Relaxed crystal structures

V2SiO5 (P-1), relaxed in r2SCAN+U:
{"group": "P-1", "cell": {"a": 7.398, "b": 8.281, "c": 5.797, "alpha": 90.53, "beta": 101.19, "gamma": 105.98}, "sites": [["V", "2i", 0.3299, 0.7063, 0.4579], ["V", "2i", 0.3063, 0.6997, 0.9523], ["V", "2i", 0.0985, 0.3816, 0.6376], ["V", "2i", 0.1067, 0.9177, 0.1576], ["Si", "2i", 0.2911, 0.0582, 0.7044], ["Si", "2i", 0.2868, 0.3354, 0.1873], ["O", "2i", 0.1118, 0.1619, 0.1308], ["O", "2i", 0.1247, 0.6815, 0.1794], ["O", "2i", 0.2737, 0.4517, 0.9595], ["O", "2i", 0.2818, 0.9366, 0.9271], ["O", "2i", 0.1109, 0.1401, 0.6702], ["O", "2i", 0.1213, 0.6307, 0.6338], ["O", "2i", 0.2836, 0.4439, 0.4217], ["O", "2i", 0.2876, 0.9478, 0.4686], ["O", "2i", 0.4887, 0.2816, 0.236], ["O", "2i", 0.4869, 0.216, 0.7549]]}

V11SiO24 (P-1), relaxed in r2SCAN+U:
{"group": "P-1", "cell": {"a": 8.844, "b": 5.318, "c": 8.622, "alpha": 87.69, "beta": 59.17, "gamma": 90.06}, "sites": [["Si", "1a", 0, 0, 0], ["V", "1d", 0.5, 0, 0], ["V", "2i", 0.8425, 0.6862, 0.3218], ["V", "2i", 0.671, 0.3327, 0.6639], ["V", "2i", 0.4214, 0.8251, 0.6643], ["V", "2i", 0.2498, 0.4931, 0.9952], ["V", "2i", 0.0803, 0.1699, 0.3273], ["O", "2i", 0.0954, 0.1987, 0.0953], ["O", "2i", 0.9311, 0.8605, 0.4352], ["O", "2i", 0.7689, 0.5322, 0.7693], ["O", "2i", 0.5986, 0.1986, 0.0993], ["O", "2i", 0.4343, 0.8628, 0.4323], ["O", "2i", 0.2665, 0.5327, 0.7622], ["O", "2i", 0.0531, 0.7237, 0.0867], ["O", "2i", 0.2025, 0.0239, 0.7853], ["O", "2i", 0.8845, 0.3643, 0.4328], ["O", "2i", 0.7197, 0.0354, 0.7641], ["O", "2i", 0.5512, 0.6956, 0.1012], ["O", "2i", 0.3837, 0.3601, 0.4324]]}
